Relaxed point defects in W (Im-3m)

Each is one defect in a periodic cell, named by the atoms that it adds and removes. Nearby atoms may have rearranged, and its site needn't be the most stable one. Unless it was free, the lattice is the bulk crystal's, which may come from another functional.

Zr in place of one W atom (W53Zr), relaxed in r2SCAN:
54
Lattice="0 0 -9.5066 0 9.5066 0 9.5066 0 0" pbc="T T T"
Zr 0.005 0.003 -9.505
W 3.183 0.003 -9.505
W 6.333 0.003 -9.505
W 0.005 3.181 -9.505
W 3.178 3.176 -9.505
W 6.338 3.176 -9.505
W 0.005 6.331 -9.505
W 3.178 6.336 -9.505
W 6.338 6.336 -9.505
W 1.614 1.612 -7.895
W 4.758 1.588 -7.92
W 7.901 1.612 -7.895
W 1.59 4.756 -7.92
W 4.758 4.756 -7.923
W 7.926 4.756 -7.919
W 1.614 7.899 -7.895
W 4.758 7.924 -7.919
W 7.901 7.899 -7.895
W 0.005 0.003 -6.327
W 3.178 0.003 -6.332
W 6.338 0.003 -6.332
W 0.005 3.176 -6.332
W 3.173 3.17 -6.337
W 6.343 3.17 -6.337
W 0.005 6.336 -6.332
W 3.172 6.341 -6.337
W 6.343 6.341 -6.337
W 1.59 1.588 -4.752
W 4.758 1.584 -4.752
W 7.926 1.588 -4.752
W 1.586 4.756 -4.752
W 4.758 4.756 -4.752
W 7.93 4.756 -4.752
W 1.591 7.924 -4.752
W 4.758 7.928 -4.752
W 7.926 7.924 -4.752
W 0.005 0.003 -3.177
W 3.178 0.003 -3.172
W 6.338 0.002 -3.172
W 0.005 3.176 -3.172
W 3.172 3.17 -3.166
W 6.343 3.17 -3.166
W 0.004 6.336 -3.172
W 3.172 6.341 -3.166
W 6.343 6.341 -3.166
W 1.614 1.612 -1.608
W 4.758 1.588 -1.584
W 7.901 1.612 -1.608
W 1.59 4.756 -1.584
W 4.758 4.756 -1.58
W 7.926 4.756 -1.584
W 1.614 7.899 -1.608
W 4.758 7.924 -1.584
W 7.901 7.899 -1.608
